Relaxed point defects in Pd2S3 (Pmmn)

Each is one defect in a periodic cell, named by the atoms that it adds and removes. Nearby atoms may have rearranged, and its site needn't be the most stable one. Unless it was free, the lattice is the bulk crystal's, which may come from another functional.

P in place of one S atom (PPd48S71, charge -1), relaxed in r2SCAN+rVV10:
120
Lattice="-11.4266 5.7909 6.4086 -5.7133 -11.5817 -6.4086 5.7133 -11.5817 6.4086" pbc="T T T"
Pd -5.713 -11.579 -6.405
S -4.282 -16.949 -1.789
S -4.279 -14.873 -1.817
S -9.98 -11.17 -1.797
P -4.283 -11.223 -1.788
S -10 -9.091 -1.799
S -4.284 -9.104 -1.812
S -4.283 -5.382 -1.804
S -1.43 -18.813 -1.278
S -7.137 -13.016 -1.281
S -1.427 -13.015 -1.279
S -12.854 -7.235 -1.28
S -7.152 -7.223 -1.291
S -1.414 -7.224 -1.293
Pd -2.853 -20.262 0.005
Pd 0.001 -20.264 0.003
Pd -5.715 -17.359 0.003
Pd -2.853 -17.361 0.007
Pd 0.002 -17.368 0.002
Pd -5.707 -14.46 -0.003
Pd -2.856 -14.462 0.001
Pd -11.411 -11.583 0.001
Pd -8.557 -11.583 0.006
Pd -5.7 -11.564 -0.009
Pd -2.868 -11.566 -0.009
Pd -0.005 -11.581 0.005
Pd -14.281 -8.68 0.001
Pd -11.426 -8.685 0.002
Pd -8.57 -8.682 -0.005
Pd -5.723 -8.681 -0.009
Pd -2.842 -8.682 -0.009
Pd -14.285 -5.786 0.002
Pd -11.429 -5.789 0.003
Pd -8.576 -5.783 -0.006
Pd -5.714 -5.788 -0.006
Pd -2.853 -5.791 -0.005
Pd -8.57 -2.892 0.005
Pd -5.712 -2.893 0.003
Pd -2.85 -2.896 0.007
S -4.282 -10.103 1.24
S -4.284 -15.912 1.285
S -9.996 -10.129 1.282
S -15.713 -4.341 1.286
S -10.001 -4.34 1.287
S -4.283 -4.345 1.282
S -1.425 -19.85 1.803
S -1.422 -17.771 1.806
S -7.133 -14.081 1.789
S -1.424 -14.083 1.791
S -12.854 -8.277 1.801
S -7.146 -8.274 1.795
S -1.414 -8.277 1.793
S -12.858 -6.199 1.802
S -7.143 -6.196 1.79
S -1.423 -6.198 1.789
S -12.858 -2.479 1.802
S -7.139 -2.483 1.801
S -1.418 -2.488 1.805
S -7.141 -0.404 1.796
S -1.422 -0.409 1.807
S -7.222 -12.017 1.866
S -1.346 -12.018 1.864
S -9.998 -16.958 4.611
S -4.291 -16.958 4.608
S -10.001 -14.88 4.611
S -4.289 -14.88 4.615
S 1.431 -14.885 4.616
S -10 -11.169 4.608
S -4.282 -11.167 4.604
S 1.436 -11.169 4.613
S -9.998 -9.09 4.603
S -4.285 -9.089 4.607
S 1.434 -9.09 4.611
S -10.008 -5.377 4.609
S -4.285 -5.378 4.613
S -9.995 -3.298 4.604
S -4.287 -3.299 4.607
S -9.986 0.416 4.606
S -9.997 2.494 4.61
S -7.136 -13.03 5.128
S -1.428 -13.031 5.129
S 4.287 -13.028 5.132
S -7.14 -7.232 5.122
S -1.425 -7.229 5.126
S -7.134 -1.442 5.124
Pd -8.573 -14.472 6.411
Pd -5.715 -14.474 6.416
Pd -8.567 -11.579 6.405
Pd -5.709 -11.579 6.406
Pd -2.855 -11.578 6.405
Pd 0.002 -11.577 6.406
Pd 2.861 -11.581 6.417
Pd -11.421 -8.69 6.403
Pd -8.569 -8.68 6.403
Pd -5.712 -8.681 6.407
Pd -2.854 -8.681 6.405
Pd 0.003 -8.677 6.407
Pd -8.576 -5.786 6.404
Pd -5.716 -5.787 6.411
Pd -2.858 -5.787 6.411
Pd -11.421 -2.891 6.399
Pd -8.566 -2.889 6.404
Pd -5.71 -2.892 6.41
Pd -2.857 -2.899 6.405
Pd -11.415 0.007 6.401
Pd -8.56 0.007 6.406
Pd -11.422 2.899 6.411
S -9.991 -10.131 7.688
S -4.283 -10.128 7.687
S 1.429 -10.128 7.692
S -9.994 -4.336 7.685
S -4.287 -4.341 7.693
S -9.99 1.45 7.691
S -7.141 -11.982 8.204
S -7.143 -8.271 8.203
S -1.424 -8.268 8.203
S -7.148 -6.192 8.206
S -1.431 -6.189 8.212
S -7.139 -2.482 8.205
S -7.133 -0.403 8.206

Rh in place of one Pd atom (Pd47RhS72, atomic moments summing to 1 μB), relaxed in r2SCAN+rVV10:
120
Lattice="-11.4266 5.7909 6.4086 -5.7133 -11.5817 -6.4086 5.7133 -11.5817 6.4086" pbc="T T T"
S -4.286 -16.965 -1.797
S -4.287 -14.888 -1.797
S -9.997 -11.174 -1.796
S -4.28 -11.172 -1.801
S -9.995 -9.097 -1.797
S -4.281 -9.094 -1.8
S -4.281 -5.378 -1.795
S -1.436 -18.824 -1.291
S -7.141 -13.031 -1.282
S -1.427 -13.033 -1.279
S -12.846 -7.241 -1.275
S -7.141 -7.239 -1.282
S -1.422 -7.227 -1.281
Pd -0.024 -20.307 -0.013
Pd -2.86 -17.381 0.004
Pd -5.715 -14.478 -0.001
Pd -2.857 -14.481 0.003
Pd -0.005 -14.488 0.002
Pd -11.423 -11.584 0.005
Pd -8.566 -11.584 0
Pd -5.712 -11.579 -0.005
Pd -2.855 -11.585 0.003
Pd -0.001 -11.582 0.002
Pd -14.274 -8.687 0.01
Pd -11.413 -8.686 0.006
Pd -8.564 -8.689 0
Pd -5.71 -8.685 -0.004
Pd -2.852 -8.68 0.001
Pd -14.294 -5.799 -0.002
Pd -11.431 -5.787 0.005
Pd -8.571 -5.793 0.002
Pd -5.716 -5.789 -0.002
Pd -2.853 -5.786 0.003
Pd -0.006 -5.763 0.003
Pd -8.571 -2.896 0.001
Pd -5.709 -2.894 -0.006
Pd -2.853 -2.888 -0.002
Rh -0.002 -0.002 0.004
S -4.288 -15.928 1.282
S -9.991 -10.137 1.284
S -4.282 -10.132 1.279
S -15.73 -4.369 1.272
S -9.997 -4.343 1.285
S -4.288 -4.343 1.281
S -1.447 -19.885 1.802
S -1.427 -17.807 1.798
S -7.14 -14.068 1.798
S -1.43 -14.073 1.803
S -7.138 -11.99 1.798
S -1.429 -11.995 1.802
S -12.839 -8.273 1.806
S -7.135 -8.276 1.797
S -1.424 -8.265 1.799
S -12.858 -6.196 1.803
S -7.141 -6.198 1.8
S -1.429 -6.187 1.806
S -12.859 -2.493 1.806
S -7.137 -2.488 1.795
S -1.425 -2.467 1.802
S -7.141 -0.41 1.797
S -1.405 -0.384 1.798
S -10.027 -16.987 4.619
S -4.288 -16.964 4.614
S -10.005 -14.905 4.61
S -4.291 -14.886 4.615
S 1.431 -14.88 4.604
S -9.999 -11.188 4.605
S -4.287 -11.176 4.61
S 1.431 -11.179 4.61
S -10.004 -9.11 4.613
S -4.293 -9.098 4.613
S 1.412 -9.101 4.607
S -10 -5.378 4.61
S -4.289 -5.384 4.613
S -9.998 -3.301 4.608
S -4.289 -3.306 4.613
S -10.002 0.431 4.613
S -9.982 2.509 4.612
S -7.142 -13.032 5.13
S -1.431 -13.031 5.126
S 4.299 -13.006 5.143
S -7.147 -7.242 5.133
S -1.437 -7.236 5.126
S -7.141 -1.445 5.129
Pd -8.577 -14.488 6.414
Pd -5.718 -14.48 6.415
Pd -11.422 -11.611 6.408
Pd -8.576 -11.589 6.408
Pd -5.711 -11.586 6.41
Pd -2.857 -11.581 6.408
Pd 0.001 -11.586 6.407
Pd 2.863 -11.577 6.418
Pd -8.576 -8.694 6.411
Pd -5.718 -8.69 6.413
Pd -2.863 -8.685 6.41
Pd -0.015 -8.688 6.405
Pd 2.844 -8.684 6.404
Pd -8.573 -5.789 6.41
Pd -5.715 -5.795 6.414
Pd -2.861 -5.79 6.411
Pd -0.006 -5.79 6.406
Pd -11.424 -2.886 6.408
Pd -8.571 -2.892 6.408
Pd -5.714 -2.896 6.412
Pd -2.858 -2.896 6.41
Pd -8.569 0.008 6.407
Pd -11.407 2.931 6.426
S -10.007 -10.147 7.692
S -4.287 -10.136 7.693
S 1.416 -10.132 7.688
S -10.002 -4.34 7.69
S -4.288 -4.344 7.693
S -9.992 1.449 7.703
S -7.146 -11.996 8.205
S -7.145 -8.28 8.21
S -1.434 -8.277 8.208
S -7.146 -6.202 8.211
S -1.431 -6.199 8.208
S -7.142 -2.486 8.208
S -7.143 -0.408 8.208

One S vacancy (Pd24S35, charge -2), relaxed in r2SCAN+rVV10:
59
Lattice="5.7133 -5.7909 6.4086 5.7133 -5.7909 -6.4086 5.7133 11.5817 0" pbc="T T T"
S 9.973 -0.51 -4.595
S 10.026 3.403 -4.596
S 10.036 5.501 -4.623
S 7.141 -5.378 -1.762
S 12.85 -3.378 -1.76
S 7.14 -3.305 -1.764
S 7.181 0.413 -1.806
S 12.82 0.403 -1.806
S 7.18 2.494 -1.808
S 12.819 2.484 -1.805
S 7.151 6.274 -1.762
S 7.146 8.354 -1.785
S 9.94 -7.213 -1.279
S 4.343 -1.477 -1.279
S 10.01 -1.503 -1.259
S 4.368 4.4 -1.278
S 9.991 4.392 -1.259
Pd 11.423 -8.795 -0.077
Pd 2.861 0.103 -0.08
Pd 2.864 2.819 -0.087
Pd 11.441 -5.904 0.026
Pd 5.713 -5.776 0.043
Pd 8.557 -5.819 0.037
Pd 11.423 -2.956 0.041
Pd 5.727 -2.873 0.037
Pd 8.572 -2.916 0.041
Pd 14.273 -2.946 0.022
Pd 2.846 -2.789 0.026
Pd 5.693 0.043 -0.039
Pd 8.58 -0.023 0.018
Pd 11.422 -0.032 0.016
Pd 14.297 0.016 -0.036
Pd 14.306 2.847 -0.037
Pd 5.701 2.875 -0.037
Pd 8.578 2.922 0.015
Pd 11.418 2.911 0.02
Pd 2.849 5.705 0.017
Pd 5.728 5.835 0.02
Pd 8.576 5.845 0.04
Pd 5.724 8.767 0.017
S 12.846 -4.416 1.316
S 7.143 -4.345 1.344
S 12.835 1.437 1.273
S 7.163 1.454 1.271
S 7.153 7.305 1.316
S 10.039 -8.438 1.788
S 10.031 -6.345 1.818
S 10.001 -2.511 1.844
S 4.254 -2.339 1.815
S 10.002 -0.43 1.822
S 4.246 -0.245 1.786
S 4.247 3.183 1.781
S 9.995 3.321 1.821
S 9.995 5.402 1.847
S 7.141 -5.363 4.572
S 7.142 -3.32 4.573
S 7.14 0.333 4.623
S 9.919 4.283 5.134
Pd 5.709 -5.717 6.324

One S vacancy (Pd24S35, charge -1, atomic moments summing to 0.9 μB), loosely relaxed in r2SCAN+rVV10:
59
Lattice="5.7133 -5.7909 6.4086 5.7133 -5.7909 -6.4086 5.7133 11.5817 0" pbc="T T T"
S 7.142 -4.321 -5.16
S 9.997 -0.399 -4.633
S 9.997 3.333 -4.63
S 9.998 5.41 -4.645
S 12.826 -3.27 -1.799
S 7.135 0.372 -1.835
S 12.86 0.476 -1.847
S 7.139 2.456 -1.84
S 12.862 2.56 -1.83
S 7.173 6.211 -1.798
S 7.174 8.29 -1.798
S 7.141 -4.324 -1.405
S 9.955 -7.146 -1.284
S 4.326 -1.499 -1.286
S 9.964 -1.473 -1.298
S 4.286 4.379 -1.31
S 10.031 4.409 -1.294
Pd 11.421 0.051 -0.063
Pd 8.576 2.886 -0.056
Pd 11.42 -8.663 -0.042
Pd 8.564 -8.625 -0.012
Pd 11.41 -5.766 0.017
Pd 2.872 -2.872 0.021
Pd 11.409 -2.853 0.01
Pd 14.273 -2.863 -0.014
Pd 2.863 0.022 -0.042
Pd 5.719 -0.022 -0.017
Pd 8.557 -0.01 -0.023
Pd 14.286 0.038 -0.043
Pd 2.852 2.92 -0.037
Pd 5.711 2.905 -0.041
Pd 11.438 2.943 -0.019
Pd 5.721 5.812 -0.014
Pd 8.588 5.791 0.016
Pd 5.721 8.708 -0.016
Pd 5.73 -5.708 0.121
Pd 8.558 -5.68 0.121
Pd 5.723 -2.965 0.119
Pd 8.552 -2.941 0.114
S 7.132 1.46 1.242
S 12.863 1.474 1.244
S 12.854 -4.311 1.283
S 7.141 7.254 1.285
S 7.14 -4.322 1.425
S 10.014 -8.303 1.778
S 10.035 -6.235 1.843
S 4.25 -2.42 1.848
S 10.026 -2.393 1.834
S 4.272 -0.351 1.775
S 10.017 -0.326 1.76
S 4.284 3.315 1.763
S 9.979 3.261 1.766
S 9.969 5.328 1.842
S 7.145 -5.368 4.571
S 7.138 -3.284 4.575
S 7.111 0.441 4.605
S 9.998 4.353 5.098
Pd 5.716 -5.767 6.371
Pd 8.565 0.034 6.39

One S vacancy (Pd24S35), relaxed in r2SCAN+rVV10:
59
Lattice="5.7133 -5.7909 6.4086 5.7133 -5.7909 -6.4086 5.7133 11.5817 0" pbc="T T T"
S 7.142 -4.327 -5.166
S 9.996 -0.399 -4.638
S 9.997 3.334 -4.639
S 9.996 5.409 -4.646
S 12.827 -3.27 -1.808
S 7.133 0.36 -1.83
S 12.855 0.49 -1.846
S 7.143 2.441 -1.843
S 12.859 2.57 -1.827
S 7.174 6.21 -1.802
S 7.172 8.287 -1.808
S 7.145 -4.332 -1.409
S 9.957 -7.146 -1.287
S 4.327 -1.511 -1.286
S 9.966 -1.476 -1.3
S 4.288 4.366 -1.317
S 10.026 4.399 -1.295
Pd 11.419 0.054 -0.062
Pd 8.578 2.867 -0.056
Pd 11.419 -8.667 -0.046
Pd 8.565 -8.618 -0.012
Pd 11.419 -5.767 0.012
Pd 2.865 -2.886 0.016
Pd 11.413 -2.857 0.004
Pd 14.275 -2.869 -0.023
Pd 2.862 0.009 -0.043
Pd 5.716 -0.04 -0.013
Pd 8.552 -0.031 -0.017
Pd 14.282 0.035 -0.044
Pd 2.854 2.912 -0.041
Pd 5.712 2.892 -0.043
Pd 11.44 2.948 -0.012
Pd 5.719 5.803 -0.023
Pd 8.583 5.78 0.014
Pd 5.714 8.696 -0.025
Pd 5.731 -5.715 0.121
Pd 8.566 -5.677 0.123
Pd 5.717 -2.979 0.123
Pd 8.551 -2.949 0.116
S 7.127 1.447 1.244
S 12.866 1.475 1.245
S 12.859 -4.314 1.276
S 7.135 7.245 1.278
S 7.138 -4.33 1.434
S 10.02 -8.29 1.778
S 10.044 -6.225 1.835
S 4.242 -2.437 1.838
S 10.021 -2.402 1.823
S 4.264 -0.371 1.78
S 10.021 -0.338 1.764
S 4.284 3.317 1.759
S 9.973 3.263 1.769
S 9.973 5.326 1.834
S 7.143 -5.37 4.572
S 7.139 -3.289 4.572
S 7.114 0.443 4.597
S 9.995 4.355 5.091
Pd 5.714 -5.775 6.369
Pd 8.567 0.026 6.382

One S vacancy (Pd24S35), relaxed in HSE06:
59
Lattice="5.7133 -5.7909 6.4086 5.7133 -5.7909 -6.4086 5.7133 11.5817 0" pbc="T T T"
S 10.083 5.446 -4.655
S 9.959 -0.495 -4.63
S 10.039 3.384 -4.629
S 7.147 8.283 -1.773
S 7.143 -5.374 -1.748
S 7.139 -3.318 -1.748
S 12.863 -3.334 -1.742
S 7.144 0.419 -1.743
S 12.854 0.417 -1.747
S 7.145 2.475 -1.748
S 12.857 2.473 -1.738
S 7.136 6.226 -1.743
S 9.973 -7.235 -1.256
S 4.309 -1.454 -1.258
S 4.315 4.362 -1.254
S 10.006 -1.462 -1.232
S 9.993 4.354 -1.231
Pd 11.467 -8.747 -0.087
Pd 2.819 0.063 -0.085
Pd 2.831 2.831 -0.08
Pd 8.61 -8.722 0.008
Pd 5.712 -5.784 0.026
Pd 8.573 -5.816 0.023
Pd 11.436 -5.84 0.001
Pd 5.712 -2.871 0.023
Pd 8.571 -2.906 0.025
Pd 11.431 -2.922 0.026
Pd 14.293 -2.899 0.027
Pd 2.849 -2.847 0.001
Pd 5.674 0.035 0.004
Pd 8.565 -0.011 0.034
Pd 11.436 -0.013 0.033
Pd 14.317 0.017 0.005
Pd 5.682 2.878 0.004
Pd 8.562 2.905 0.032
Pd 11.432 2.903 0.036
Pd 2.843 5.744 0.002
Pd 5.705 5.795 0.027
Pd 8.567 5.815 0.028
Pd 5.73 8.733 0.002
S 12.862 -4.376 1.276
S 7.141 -4.345 1.286
S 7.14 1.45 1.283
S 12.858 1.442 1.285
S 7.137 7.27 1.277
S 4.188 -0.326 1.749
S 10.103 -8.366 1.75
S 10.033 -6.304 1.777
S 10.001 -2.495 1.797
S 4.253 -2.388 1.777
S 10 -0.436 1.798
S 4.204 3.234 1.753
S 9.996 3.323 1.799
S 9.995 5.382 1.799
S 7.134 -5.378 4.569
S 7.155 -3.313 4.57
S 7.138 0.4 4.634
S 9.972 4.325 5.155
Pd 5.743 -5.727 6.329

One S vacancy (Pd24S35, charge -1, atomic moments summing to 0.8 μB), relaxed in HSE06:
59
Lattice="5.7133 -5.7909 6.4086 5.7133 -5.7909 -6.4086 5.7133 11.5817 0" pbc="T T T"
S 9.977 -0.512 -4.635
S 10.031 3.388 -4.632
S 10.038 5.457 -4.646
S 7.163 0.42 -1.767
S 12.845 0.407 -1.774
S 7.164 2.478 -1.773
S 12.847 2.465 -1.769
S 7.149 8.31 -1.771
S 7.147 -5.371 -1.747
S 12.86 -3.377 -1.741
S 7.144 -3.316 -1.749
S 7.149 6.252 -1.746
S 9.953 -7.226 -1.262
S 4.339 -1.473 -1.262
S 4.357 4.388 -1.26
S 10.01 -1.484 -1.243
S 9.999 4.363 -1.242
Pd 11.445 -8.782 -0.07
Pd 2.849 0.082 -0.071
Pd 2.86 2.819 -0.075
Pd 11.439 -5.877 0.007
Pd 5.72 -5.788 0.026
Pd 8.568 -5.823 0.024
Pd 5.725 -2.88 0.025
Pd 8.576 -2.917 0.026
Pd 11.43 -2.941 0.024
Pd 14.28 -2.925 0.023
Pd 2.856 -2.823 0.005
Pd 5.692 0.036 -0.02
Pd 8.574 -0.023 0.018
Pd 11.432 -0.023 0.012
Pd 14.31 0.01 -0.022
Pd 14.315 2.845 -0.02
Pd 5.7 2.871 -0.022
Pd 8.574 2.905 0.015
Pd 11.434 2.898 0.017
Pd 2.856 5.727 0.004
Pd 5.727 5.816 0.022
Pd 8.577 5.825 0.024
Pd 5.727 8.745 0.005
S 7.147 -4.351 1.298
S 12.852 -4.402 1.28
S 7.162 1.447 1.265
S 12.847 1.432 1.264
S 7.155 7.287 1.28
S 10.05 -8.403 1.762
S 10.031 -6.335 1.776
S 10.003 -2.503 1.797
S 4.262 -2.359 1.772
S 10.007 -0.444 1.786
S 4.245 -0.291 1.764
S 4.255 3.21 1.76
S 10.003 3.326 1.784
S 10.002 5.385 1.799
S 7.142 -5.362 4.597
S 7.15 -3.329 4.595
S 7.144 0.356 4.634
S 9.94 4.287 5.146
Pd 5.721 -5.725 6.336

One S vacancy (Pd24S35, charge -2), loosely relaxed in HSE06:
59
Lattice="5.7133 -5.7909 6.4086 5.7133 -5.7909 -6.4086 5.7133 11.5817 0" pbc="T T T"
S 9.98 -0.509 -4.627
S 10.017 3.404 -4.63
S 9.978 5.478 -4.633
S 7.186 0.429 -1.792
S 12.815 0.411 -1.792
S 7.184 2.488 -1.796
S 12.815 2.47 -1.789
S 7.146 8.349 -1.764
S 7.143 -5.368 -1.739
S 12.847 -3.39 -1.737
S 7.141 -3.313 -1.742
S 7.151 6.29 -1.736
S 9.926 -7.209 -1.257
S 4.359 -1.483 -1.259
S 4.379 4.421 -1.255
S 10.007 -1.5 -1.245
S 9.994 4.39 -1.246
Pd 2.882 0.113 -0.054
Pd 2.885 2.807 -0.061
Pd 11.404 -8.807 -0.048
Pd 11.435 -5.912 0.02
Pd 5.717 -5.777 0.037
Pd 8.559 -5.815 0.034
Pd 11.418 -2.964 0.032
Pd 14.266 -2.955 0.027
Pd 5.727 -2.88 0.034
Pd 8.569 -2.917 0.036
Pd 2.852 -2.783 0.018
Pd 5.711 0.043 -0.045
Pd 8.581 -0.02 0.007
Pd 11.422 -0.035 0.007
Pd 14.283 0.004 -0.042
Pd 14.29 2.844 -0.04
Pd 5.714 2.882 -0.045
Pd 8.578 2.923 0.005
Pd 11.418 2.907 0.009
Pd 2.849 5.703 0.017
Pd 5.733 5.844 0.028
Pd 8.579 5.852 0.032
Pd 5.722 8.767 0.017
S 12.826 1.433 1.246
S 7.173 1.457 1.243
S 12.834 -4.425 1.295
S 7.143 -4.346 1.322
S 7.165 7.316 1.295
S 9.983 -8.421 1.779
S 10.024 -6.349 1.785
S 9.997 -2.501 1.807
S 4.262 -2.333 1.78
S 10 -0.441 1.788
S 4.304 -0.261 1.776
S 4.305 3.207 1.77
S 9.997 3.337 1.785
S 10 5.397 1.81
S 7.141 -5.342 4.642
S 7.141 -3.34 4.643
S 7.139 0.342 4.647
S 9.906 4.26 5.155
Pd 5.687 -5.709 6.349
